Relaxed structures: amorphous Si93Ba7 oxynitride with 40% N

A learned potential made each cell by melting and quenching, and DFT then relaxed it at 0 K.

A cell of the glass, with its volume free (Ba3N24O37Si35), relaxed in r2SCAN+rVV10:
99
Lattice="10.8956 0 0 0 10.8956 0 0 0 10.8956" pbc="T T T"
O 4.148 2.706 0.018
Si 2.604 3.403 0.044
N 4.755 7.841 0.135
Si 3.247 8.688 0.081
Si 8.046 4.22 0.282
O 6.016 0.851 0.353
Si 4.101 6.248 0.548
O 0.116 6.696 0.543
O 2.593 5.058 0.655
Si 7.482 0.374 0.946
N 0.225 0.226 1.021
O 7.367 5.512 1.014
N 2.897 9.995 1.004
O 2.686 7.262 1.056
N 1.739 2.646 1.184
Si 10.367 8.084 1.234
Si 1.471 6.144 1.253
O 7.282 9.722 1.303
O 8.965 3.494 1.394
Si 1.462 10.197 1.843
Si 0.689 1.628 1.898
O 4.77 5.788 1.962
O 7.788 1.33 2.227
Si 6.375 6.022 2.169
N 0.718 8.722 2.306
Ba 4.045 1.225 2.36
O 6.514 7.587 2.475
N 9.214 8.178 2.485
Si 7.603 8.806 2.634
Si 8.808 2.535 2.72
O 1.102 5.83 2.761
N 10.348 1.985 3.045
N 1.52 0.519 3.104
O 6.618 5.215 3.524
O 9.39 5.404 3.457
Si 10.466 8.74 3.611
Si 10.87 5.861 3.95
N 7.362 9.59 4.035
Si 0.201 0.893 4.206
N 8.05 3.212 4.154
Ba 4.104 7.897 4.162
O 4.19 10.284 4.236
Si 8.036 4.967 4.275
O 5.757 1.429 4.453
N 10.201 10.233 4.451
O 10.842 7.404 4.559
O 0.557 4.766 4.911
Si 7.108 2.093 5.096
Si 8.51 10.134 5.059
Si 4.705 0.433 5.322
O 7.937 6.138 5.421
N 0.678 1.96 5.468
N 8.133 0.835 5.699
O 3.478 1.444 5.726
Si 0.408 3.682 6.11
O 8.734 8.811 6.172
O 6.436 2.983 6.294
Si 2.12 1.918 6.436
Si 7.777 7.474 6.353
O 6.229 7.972 6.393
N 5.401 10.651 6.696
N 1.972 3.562 6.794
N 3.509 8.467 6.788
Si 5.078 8.99 7.141
N 10.205 4.291 7.192
O 10.146 0.606 7.32
Si 8.6 1.022 7.337
O 8.439 6.833 7.747
O 1.814 1.035 7.813
Si 6.718 3.073 7.889
O 4.1 4.352 7.925
Si 2.462 4.563 8.048
Ba 0.013 7.954 8.004
N 8.311 2.525 8.082
N 2.079 6.201 8.054
Si 3.195 7.457 8.112
Si 6.086 0.108 8.231
O 7.716 10.849 8.188
N 6.598 4.743 8.37
Si 0.332 1.043 8.451
Si 9.629 3.541 8.537
N 4.829 6.968 8.495
N 5.76 1.804 8.736
Si 5.053 5.328 8.741
N 5.608 9.432 8.817
Si 7.818 5.842 8.91
O 10.67 2.383 9.202
O 0.142 10.613 9.371
O 2.127 3.745 9.456
O 2.626 8.413 9.473
Si 5.718 7.931 9.621
N 8.9 4.732 9.738
O 7.107 7.048 9.806
Si 5.622 2.203 10.385
O 4.728 5.213 10.352
Si 10.138 10.579 10.723
O 8.698 0.451 10.751
O 6.784 3.24 10.842
O 9.954 8.933 10.808

A cell of the glass, with its volume free (Ba2N24O36Si35), relaxed in r2SCAN+rVV10:
97
Lattice="10.7773 0 0 0 10.7773 0 0 0 10.7773" pbc="T T T"
Si 9.2 9.327 0.03
N 1.688 4.503 0.101
O 5.855 5.502 0.395
O 2.104 0.165 0.476
N 9.547 7.777 0.518
O 6.775 1.055 0.587
N 3.444 2.313 0.636
Si 7.457 5.222 0.636
N 7.767 3.529 0.818
N 4.205 7.603 0.834
N 9.842 5.439 0.906
Si 2.91 3.805 1.139
Si 0.4 4.571 1.244
O 9.038 10.257 1.352
Si 4.819 6.23 1.486
Si 3.2 0.844 1.618
Si 7.677 0.315 1.707
N 10.47 3.074 1.938
Si 9.299 6.775 1.87
Ba 1.69 8.516 1.892
O 3.833 10.049 1.902
N 3.784 4.928 2.015
N 7.724 6.2 2.033
Si 8.699 2.997 2.197
O 6.545 10.227 2.434
O 1.033 5.603 2.471
O 8.35 1.476 2.595
O 1.754 0.872 2.732
O 4.416 1.309 2.769
O 2.046 3.378 2.815
Si 0.767 2.231 2.936
Si 5.033 10.576 2.922
N 5.346 6.287 3.221
O 9.894 7.284 3.3
Si 6.964 6.516 3.531
O 8.318 3.715 3.596
Si 1.665 4.849 3.74
Si 4.327 5.008 3.672
N 7.411 8.106 3.981
O 5.025 3.678 4.216
Si 1.486 0.346 4.502
N 0.372 1.728 4.509
N 1.061 9.548 4.531
N 5.04 9.923 4.469
Si 8.869 7.417 4.632
O 0.498 4.364 4.714
N 2.938 5.428 4.672
N 8.038 5.892 4.877
Si 6.438 9.075 4.978
Si 8.179 4.189 5.148
O 2.856 0.743 5.218
Si 0.165 3.037 5.623
Si 4.334 0.188 5.712
Si 5.329 2.981 5.685
O 1.221 7.087 5.738
O 7.554 10 5.729
N 9.637 8.311 5.821
Si 0.565 8.584 5.81
N 5.347 1.417 6.014
O 9.404 3.455 6.02
O 6.806 3.776 5.987
O 5.797 8.075 6.133
Si 2.442 6.165 6.255
O 4.142 3.753 6.62
O 1.365 2.773 6.698
O 3.607 7.125 6.833
Si 8.604 9.304 6.755
O 3.963 9.844 6.896
Si 4.57 8.377 7.142
O 0.782 9.127 7.341
Si 2.678 3.532 7.378
N 2.091 5.108 7.584
N 9.335 10.571 7.732
O 7.779 8.259 7.769
O 6.573 10.563 8.127
Ba 5.917 5.274 8.255
Si 0.118 10.16 8.396
O 1.395 0.358 8.705
Si 8.003 0.278 8.792
O 3.049 2.912 8.809
N 5.198 8.162 8.803
Si 6.713 9.031 8.792
N 0.192 6.321 9.203
Si 1.684 5.631 9.265
O 8.144 1.774 9.379
O 3.988 0.605 9.484
O 3.1 6.459 9.5
N 5.658 2.941 9.67
O 2.785 9.016 9.698
Si 2.569 10.632 9.726
Si 4.166 2.212 9.799
O 10.525 9.708 9.928
O 8.099 5.857 9.959
Si 3.882 7.827 10.007
N 7.802 9.677 9.951
Si 9.714 6.368 10.223
Si 7.006 2.394 10.473

A cell of the glass, with its volume free (Ba3N26O38Si37), relaxed in r2SCAN+rVV10:
104
Lattice="11.2356 0 0 0 11.2356 0 0 0 11.2356" pbc="T T T"
Si 9.267 4.088 0.138
O 10.438 9.874 0.065
N 1.615 5.842 0.267
O 5.622 6.243 0.251
N 3.017 10.395 0.255
N 0.806 0.761 0.529
Si 0.795 4.502 0.948
N 9.011 5.787 0.934
Si 2.578 7.078 0.915
Si 10.982 10.839 1.208
O 1.76 3.218 1.256
O 7.136 1.785 1.432
O 9.265 3.317 1.616
O 1.619 8.066 1.727
Si 1.409 1.728 1.816
Si 5.346 6.852 1.756
O 9.716 0.332 1.907
Si 3.626 10.84 1.854
O 3.746 6.65 1.986
O 5.937 8.326 2.048
O 2.887 1.094 2.196
N 5.263 11.004 2.159
Si 8.092 2.608 2.429
N 11.229 4.726 2.455
Si 9.851 5.802 2.465
O 0.435 10.135 2.471
O 6.057 5.875 2.772
Si 6.124 9.748 2.858
Si 1.565 9.078 3.027
O 2.987 9.857 2.986
N 0.239 1.904 3.133
O 6.979 3.559 3.126
O 10.515 7.111 3.176
Si 10.058 0.923 3.388
O 7.748 9.848 3.399
O 8.622 5.495 3.513
Ba 4.937 2.015 3.55
O 8.732 1.833 3.691
Si 0.335 3.578 3.706
Si 7.086 5.087 3.659
O 5.434 9.601 4.347
N 1.858 3.702 4.385
O 9.915 10.993 4.528
N 1.194 8.55 4.562
Si 11.081 7.596 4.669
Si 8.771 9.847 4.729
O 10.337 3.851 4.8
O 6.479 5.085 5.124
N 9.567 8.365 5.25
O 6.905 7.632 5.309
Si 6.248 9.105 5.616
Si 2.456 3.491 5.835
Si 10.247 5.081 5.847
N 0.233 6.269 5.836
O 3.618 2.367 5.968
O 8.83 5.821 6.01
Si 8.383 7.388 6.031
N 7.673 10.046 6.119
N 6.251 2.795 6.465
Si 6.121 4.48 6.558
O 5.05 9.203 6.737
O 4.621 5.058 6.915
Si 4.859 2.148 7.1
N 2.196 4.373 7.253
O 10.688 4.424 7.303
Ba 1.931 8.623 7.268
Si 0.806 5.435 7.381
O 10.54 0.932 7.566
O 7.046 5.174 7.732
N 8.015 7.819 7.665
Ba 8.726 2.637 7.84
Si 8.019 9.57 7.808
N 4.628 0.632 7.851
Si 5.083 10.244 7.981
Si 3.704 4.506 8.171
N 4.363 3.005 8.537
Si 7.239 6.578 8.563
Si 10.834 11.012 8.569
N 1.012 6.375 8.694
N 6.649 10.171 8.653
N 9.427 10.007 8.792
O 3.905 9.626 8.964
O 5.773 7.113 9.065
N 1.046 10.667 9.259
Si 4.411 1.554 9.412
O 3.828 5.431 9.478
O 8.204 6.115 9.771
O 2.958 1.33 10.083
Si 0.423 5.989 10.216
Si 4.706 6.597 10.186
N 5.854 1.182 10.3
Si 6.461 10.778 10.256
Si 1.897 0.147 10.545
N 8.287 3.007 10.464
O 10.559 7.182 10.502
Si 9.039 9.882 10.521
Si 3.973 9.336 10.6
N 10.913 4.422 10.82
N 3.539 7.72 10.803
Si 9.014 6.948 10.922
O 8.337 8.451 10.924
O 5.539 9.63 10.932
N 7.984 11.189 10.869
Si 7.417 1.676 11.048

A cell of the glass, with its volume free (Ba3N24O37Si35), relaxed in r2SCAN+rVV10:
99
Lattice="11.2114 0 0 0 11.2114 0 0 0 11.2114" pbc="T T T"
Si 5.81 2.125 0.021
N 4.601 1.026 0.546
O 2.36 2.599 0.491
Si 4.509 6.042 0.53
O 4.539 9.438 0.457
Si 6.112 8.981 0.772
O 8.823 4.117 0.938
Si 7.988 2.711 0.982
O 0.167 1.675 1.274
Si 10.101 0.706 1.381
N 6.39 2.897 1.424
O 6.835 10.32 1.414
O 4.198 7.25 1.63
O 8.869 1.654 1.814
O 6.718 7.808 1.757
Si 1.623 2.055 1.901
N 4.423 4.92 1.875
O 2.455 0.605 2.189
Si 4.088 0.835 2.175
O 10.536 10.755 2.41
Si 5.34 3.596 2.505
O 9.109 8.46 2.527
N 4.32 2.324 3.031
Si 3.985 6.278 2.964
Si 6.446 10.721 2.971
O 4.809 10.808 2.958
Si 7.671 7.899 3.081
Si 10.159 9.421 3.285
N 1.611 2.893 3.372
O 2.558 6.358 3.605
Ba 0.212 6.003 3.703
N 6.268 4.104 3.836
O 0.268 8.723 3.806
O 6.928 9.253 3.877
N 7.227 0.552 3.959
O 5.178 6.591 4.077
N 7.909 6.614 4.075
Si 3.091 2.748 4.164
Si 6.573 5.716 4.413
O 9.412 10.128 4.566
Si 7.862 10.573 4.904
Ba 1.065 10.958 4.945
O 3.178 1.36 5.203
N 3.9 3.902 5.277
Si 5.627 3.667 5.35
O 5.674 2.206 6.119
N 6.365 5.082 6.06
Si 4.2 1.57 6.488
O 1.822 4.654 6.495
O 11.055 6.305 6.493
N 7.548 10.227 6.507
Ba 5.48 8.64 6.6
O 9.584 8.506 6.787
O 10.088 0.024 6.896
Si 3.294 4.115 6.885
O 10.205 3.009 7.012
O 8.665 5.896 7.25
O 4.368 0.159 7.265
Si 9.831 7.012 7.313
Si 8.987 9.961 7.281
Si 1.073 5.751 7.437
O 3.374 2.585 7.481
Si 7.151 5.357 7.507
Si 9.918 1.476 7.596
O 1.822 10.907 7.658
N 2.031 6.964 7.992
O 8.406 1.638 8.163
N 4.035 4.981 8.286
O 6.523 6.673 8.334
Si 3.336 10.794 8.445
Si 10.789 3.428 8.554
N 6.819 4.006 8.557
O 0.531 4.704 8.615
N 0.021 1.733 8.753
O 10.376 7.21 8.821
N 3.98 9.331 8.847
Si 3.217 6.38 8.904
O 9.038 9.966 8.921
Si 1.121 0.464 9.003
Si 7.966 2.847 9.185
Si 5.272 4.273 9.381
N 2.7 0.732 9.639
N 9.426 3.761 9.556
O 0.343 10.428 9.702
Si 6.753 6.704 10.01
N 4.7 2.852 10.111
Si 10.059 10.071 10.186
Si 4.419 8.591 10.257
N 8.361 6.35 10.424
N 3.656 6.977 10.409
Si 9.882 7.163 10.354
N 6.191 8.247 10.423
N 7.434 2.124 10.619
N 5.723 5.434 10.621
Si 3.428 1.811 10.738
Si 9.281 4.917 10.828
O 10.06 8.636 10.965
O 10.611 5.881 11.123
O 9.624 0.017 11.208

A cell of the glass, with its volume free (Ba2N24O36Si35), relaxed in r2SCAN+rVV10:
97
Lattice="10.7765 0 0 0 10.7765 0 0 0 10.7765" pbc="T T T"
Si 1.933 9.799 0.032
O 4.928 3.666 0.213
Si 4.909 10.155 0.243
N 3.673 5.983 0.424
Si 10.22 7.029 0.499
O 2.082 8.264 0.512
O 3.337 10.438 0.499
O 0.631 10.585 0.528
Si 6.428 3.089 0.661
O 2.132 3.814 0.824
O 0.83 6.094 0.786
O 10.219 3.903 0.974
O 7.419 4.335 0.99
Si 3.686 4.45 1.004
Si 3.115 7.273 1.332
N 9.928 8.478 1.406
N 8.86 0.291 1.514
Si 0.83 4.621 1.485
O 4.509 8.19 1.466
N 6.037 10.071 1.515
N 9.137 6.192 1.648
Si 10.212 10.153 1.566
Si 8.865 4.548 1.718
N 6.49 1.981 1.893
Si 7.33 0.404 1.998
Si 8.845 7.656 2.425
O 7.241 7.9 2.429
Si 5.79 8.617 2.406
O 3.993 4.197 2.557
O 4.242 1.141 2.988
N 2.679 7.059 3.04
O 0.313 10.31 2.988
O 0.231 2.23 3.221
O 8.971 3.886 3.211
N 0.819 4.778 3.254
Si 5.756 1.708 3.42
N 6.977 0.381 3.72
O 3.076 9.643 3.797
Si 10.435 3.587 3.913
Si 0.368 0.789 3.952
Si 4.61 4.436 4.011
O 5.879 5.501 3.956
O 9.378 7.889 3.955
N 5.2 8.123 3.978
Si 1.857 5.914 4.069
Si 3.446 0.391 4.153
Si 3.506 8.132 4.159
O 5.338 3.008 4.371
N 1.954 0.993 4.765
Si 5.977 6.869 4.844
N 3.264 5.099 4.939
Si 8.092 0.489 5.002
N 9.841 0.708 5.084
O 9.17 5.593 5.243
N 0.845 6.918 5.188
Si 9.934 7.007 5.165
O 4.633 0.49 5.323
O 7.489 1.97 5.446
O 7.334 7.535 5.373
N 10.273 3.325 5.661
N 3.196 7.682 5.837
Si 3.72 6.072 6.315
O 5.346 6.332 6.275
Si 1.966 0.583 6.404
Si 10.153 1.776 6.427
Si 1.614 8.013 6.37
N 7.966 10.111 6.369
Si 9.402 4.575 6.51
Si 7.913 8.429 6.556
N 1.406 9.71 6.616
O 9.456 7.735 6.669
Si 4.809 0.747 6.915
Si 7.433 2.517 6.947
O 7.851 4.089 6.982
O 3.265 1.15 7.271
N 0.707 1.221 7.398
O 5.131 10.052 7.526
N 8.844 1.692 7.583
N 5.952 1.881 7.637
N 10.331 5.175 7.729
O 3.398 5.489 7.763
O 1.078 7.446 7.813
Si 8.563 0.035 7.896
O 7.03 8.182 7.945
Si 0.657 10.304 8.067
Si 10.443 6.733 8.276
O 9.886 10.007 8.394
Si 6.191 9.447 8.596
Ba 1.656 3.821 8.693
N 7.314 10.66 9.029
Si 6.378 1.307 9.248
O 1.748 9.972 9.197
Ba 5.522 6.054 9.323
N 9.84 7.176 9.692
O 5.308 8.948 9.867
O 7.054 2.547 10.016
O 5.145 0.763 10.115

A cell of the glass, with its volume free (Ba3N26O38Si37), relaxed in r2SCAN+rVV10:
104
Lattice="11.111 0 0 0 11.111 0 0 0 11.111" pbc="T T T"
Si 3.484 2.443 0.089
O 0.136 8.581 0.152
O 0.068 5.976 0.33
N 6.495 0.501 0.49
O 4.166 5.542 0.539
N 5.004 2.984 0.642
O 1.535 10.69 0.677
N 1.916 2.599 0.884
Si 0.221 9.864 1.118
N 8.894 5.341 1.226
Si 6.206 1.851 1.384
Si 7.509 4.416 1.423
N 2.139 7.15 1.391
O 7.522 2.824 1.63
Si 10.454 5.602 1.727
N 9.976 10.474 1.84
Si 3.353 5.934 1.894
Ba 7.48 9.677 2.021
Si 1.41 3.505 2.225
O 11.058 4.194 2.17
O 6.498 5.124 2.483
O 0.89 9.281 2.629
N 2.595 4.635 2.734
N 10.739 6.977 2.776
Si 1.223 7.653 2.787
O 4.384 6.649 2.932
O 5.833 1.349 2.969
Ba 2.928 0.421 3.149
O 8.073 7.159 3.449
Si 10.589 10.245 3.405
N 1.401 2.664 3.683
Si 7.263 5.756 3.749
O 9.756 2.305 4.022
Si 9.601 7.532 3.973
O 8.38 4.637 4.068
O 1.994 7.645 4.176
N 0.379 0.168 4.267
Si 0.156 1.781 4.409
Si 2.518 3.992 4.441
N 9.677 9.202 4.435
Si 6.489 1.071 4.526
Si 4.612 6.388 4.541
N 7.487 10.848 4.463
O 3.591 2.75 4.827
Si 8.711 3.228 4.829
O 6.155 5.992 4.861
O 7.303 2.44 5.02
N 3.502 5.317 5.151
O 9.948 6.605 5.211
O 4.417 7.826 5.242
Si 2.859 8.297 5.449
N 2.905 9.956 5.437
Si 8.424 10.029 5.536
N 5.158 0.844 5.619
N 1.347 4.416 5.767
O 0.31 1.988 6.058
Si 4.094 2.092 6.209
N 9.596 3.904 6.156
O 7.862 8.645 6.188
Si 4.067 10.761 6.344
Si 2.386 5.638 6.379
Si 9.542 5.575 6.355
Si 0.141 3.521 6.563
N 2.157 7.376 6.735
O 3.14 0.95 6.941
O 8.096 6.088 6.896
O 8.843 10.987 6.982
Ba 0.806 10.687 7.153
O 4.305 3.205 7.334
O 10.811 5.863 7.349
Si 8.075 7.621 7.402
O 4.72 9.83 7.493
N 2.816 5.353 8.006
O 0.133 3.438 8.193
Si 2.516 6.993 8.404
N 9.531 7.903 8.442
Si 8.33 0.515 8.464
Si 3.653 4.025 8.587
O 7.058 8.001 8.605
O 6.732 0.833 8.731
O 9.107 1.994 8.81
Si 10.555 6.517 8.802
O 3.836 7.732 9.017
Si 4.142 9.362 8.964
Si 9.947 3.428 9.213
N 2.626 10.008 9.233
O 4.969 4.514 9.379
N 1.077 6.989 9.405
N 9.438 5.181 9.462
Si 8.338 8.559 9.541
N 8.205 10.265 9.7
O 1.127 1.065 9.767
N 2.76 3.161 9.77
O 5.385 9.797 9.961
Si 6.541 10.961 10.086
Si 2.269 0.004 10.364
Si 1.214 2.594 10.387
O 10.802 3.118 10.569
Si 8.384 5.795 10.734
O 8.322 7.486 10.81
Si 5.278 4.557 10.946
O 3.568 0.82 10.993
N 6.918 4.929 10.999
Si 1.04 7.216 11.107
